Relaxed surfaces of Bi2O2Ba5 (Pnma)

Miller indices refer to the conventional cell with roughly a = 7.5 Å, b = 21.0 Å, c = 7.7 Å. A slab's termination, or an adsorbate's site, needn't be the most stable one. Unless it was free, the lattice is the bulk crystal's, which may come from another functional.

A (010) slab (20 Ba, 8 Bi and 8 O atoms), relaxed in r2SCAN+rVV10 with the first 18 atoms held:
36
Lattice="7.54 0 0 0 7.5994 0 0 0 35.6754" pbc="T T F"
Ba 1.888 5.69 13.368
Ba 5.658 5.709 13.368
O 0 0 13.462
O 3.77 3.8 13.462
Ba 1.882 1.89 13.557
Ba 5.652 1.91 13.557
Bi 0.036 3.81 15.972
Bi 3.806 7.59 15.972
Ba 3.644 4.045 16.651
Ba 7.414 7.354 16.651
O 0.177 0.531 19.025
Ba 2.681 1.079 19.025
Ba 6.451 2.721 19.025
O 3.947 3.269 19.025
Ba 3.644 4.045 21.398
Ba 7.414 7.354 21.398
Bi 0.036 3.81 22.077
Bi 3.806 7.59 22.077
Ba 0.845 4.671 7.77
Ba 4.615 6.728 7.77
O 3.257 4.768 8.126
O 7.027 6.631 8.126
Ba 0.034 0.051 10.312
Ba 3.804 3.749 10.312
Bi 3.773 0.069 10.956
Bi 0.003 3.73 10.956
Ba 1.883 1.893 24.682
Ba 5.653 1.907 24.682
Ba 1.886 5.706 24.786
Ba 5.656 5.693 24.786
O 7.534 0.004 25.073
O 3.764 3.796 25.073
Bi 3.775 0.015 27.191
Bi 0.005 3.785 27.191
Ba 7.533 0.044 27.667
Ba 3.763 3.756 27.667

A (011) slab (40 Ba, 16 Bi and 16 O atoms), relaxed in r2SCAN+rVV10 with the first 28 atoms held:
72
Lattice="7.54 0 0 0 23.5111 0 0 0 30.1643" pbc="T T F"
Bi 0.036 1.151 12.452
Ba 3.644 1.869 12.455
Bi 3.734 12.906 12.452
Ba 0.126 13.624 12.455
O 0 10.527 13.254
O 3.77 22.283 13.254
Ba 7.414 7.431 14.052
Bi 3.806 8.149 14.056
Ba 3.896 19.186 14.052
Bi 7.504 19.904 14.056
Ba 1.882 11.049 15.073
Ba 5.652 11.055 15.092
Ba 1.888 22.804 15.073
Ba 5.658 22.811 15.092
Ba 7.414 2.938 15.587
O 0.177 5.435 15.554
Ba 3.896 14.694 15.587
O 3.593 17.191 15.554
Bi 3.806 2.372 16.029
Bi 7.504 14.128 16.029
Ba 2.681 5.612 16.073
Ba 1.089 17.368 16.073
O 0 0 16.85
O 3.77 11.756 16.85
Ba 6.451 6.143 17.626
Ba 4.859 17.899 17.626
Bi 0.036 9.383 17.67
Bi 3.734 21.139 17.67
Ba 5.722 8.722 8.2
Ba 5.588 20.478 8.2
Ba 0.182 0.23 8.618
Ba 2.747 3.287 8.623
Ba 3.588 11.985 8.618
Ba 1.023 15.043 8.623
O 0.535 2.56 8.65
O 3.235 14.315 8.65
Bi 4.001 0.05 8.858
Bi 7.309 11.805 8.858
O 4.008 9.343 9.709
O 7.302 21.098 9.709
Ba 6.507 3.551 10.252
Ba 4.803 15.306 10.252
Bi 7.499 6.867 10.482
Bi 3.811 18.622 10.482
O 3.908 3.876 10.804
O 7.402 15.632 10.804
Ba 3.623 6.296 11.108
Ba 0.147 18.051 11.108
Ba 1.845 9.848 11.208
Ba 1.925 21.604 11.208
Ba 5.659 10.094 11.59
Ba 5.65 21.85 11.59
Ba 3.677 8.874 18.08
Ba 0.093 20.629 18.08
O 3.937 6.297 18.173
O 7.373 18.053 18.173
Ba 1.834 0.69 18.449
Ba 1.936 12.446 18.449
Ba 5.647 0.753 18.935
Ba 5.663 12.509 18.935
Bi 0.155 3.658 19.682
Ba 3.653 4.495 19.662
Bi 3.615 15.413 19.682
Ba 0.117 16.251 19.662
O 3.443 0.679 20.572
O 0.327 12.435 20.572
Ba 0.033 10.029 21.104
Ba 3.737 21.785 21.104
Bi 3.78 10.405 21.217
Bi 7.53 22.161 21.217
Ba 1.666 1.473 22.037
Ba 2.104 13.229 22.037

A (010) slab (40 Ba, 16 Bi and 16 O atoms), relaxed in r2SCAN+rVV10 with the first 48 atoms held:
72
Lattice="7.54 0 0 0 15.1989 0 0 0 38.049" pbc="T T F"
Ba 1.888 5.69 13.368
Ba 5.658 5.709 13.368
Ba 1.888 13.289 13.368
Ba 5.658 13.309 13.368
O 0 0 13.462
O 3.77 3.8 13.462
O 0 7.599 13.462
O 3.77 11.399 13.462
Ba 1.882 1.89 13.557
Ba 5.652 1.91 13.557
Ba 1.882 9.489 13.557
Ba 5.652 9.509 13.557
Bi 0.036 3.81 15.972
Bi 3.806 7.59 15.972
Bi 0.036 11.409 15.972
Bi 3.806 15.189 15.972
Ba 3.644 4.045 16.651
Ba 7.414 7.354 16.651
Ba 3.644 11.644 16.651
Ba 7.414 14.954 16.651
O 0.177 0.531 19.025
Ba 2.681 1.079 19.025
Ba 6.451 2.721 19.025
O 3.947 3.269 19.025
O 0.177 8.13 19.025
Ba 2.681 8.678 19.025
Ba 6.451 10.32 19.025
O 3.947 10.868 19.025
Ba 3.644 4.045 21.398
Ba 7.414 7.354 21.398
Ba 3.644 11.644 21.398
Ba 7.414 14.954 21.398
Bi 0.036 3.81 22.077
Bi 3.806 7.59 22.077
Bi 0.036 11.409 22.077
Bi 3.806 15.189 22.077
Ba 1.882 1.89 24.492
Ba 5.652 1.91 24.492
Ba 1.882 9.489 24.492
Ba 5.652 9.509 24.492
O 0 0 24.587
O 3.77 3.8 24.587
O 0 7.599 24.587
O 3.77 11.399 24.587
Ba 1.888 5.69 24.681
Ba 5.658 5.709 24.681
Ba 1.888 13.289 24.681
Ba 5.658 13.309 24.681
Ba 0.841 12.272 7.793
Ba 4.611 14.326 7.793
O 3.242 12.387 8.181
O 7.012 14.211 8.181
Ba 0.041 0.146 10.286
Ba 3.811 11.253 10.286
Ba 3.773 3.807 10.581
Ba 0.003 7.592 10.581
Bi 0.005 3.839 10.907
Bi 3.774 7.56 10.907
Bi 3.773 0.143 10.969
Bi 0.003 11.256 10.969
Bi 0.003 3.657 27.08
Bi 3.773 7.743 27.08
Bi 0.005 11.439 27.142
Bi 3.774 15.159 27.142
Ba 3.773 11.407 27.468
Ba 0.003 15.191 27.468
Ba 3.811 3.654 27.763
Ba 0.041 7.745 27.763
O 3.242 4.788 29.868
O 7.012 6.611 29.868
Ba 0.841 4.672 30.256
Ba 4.611 6.727 30.256
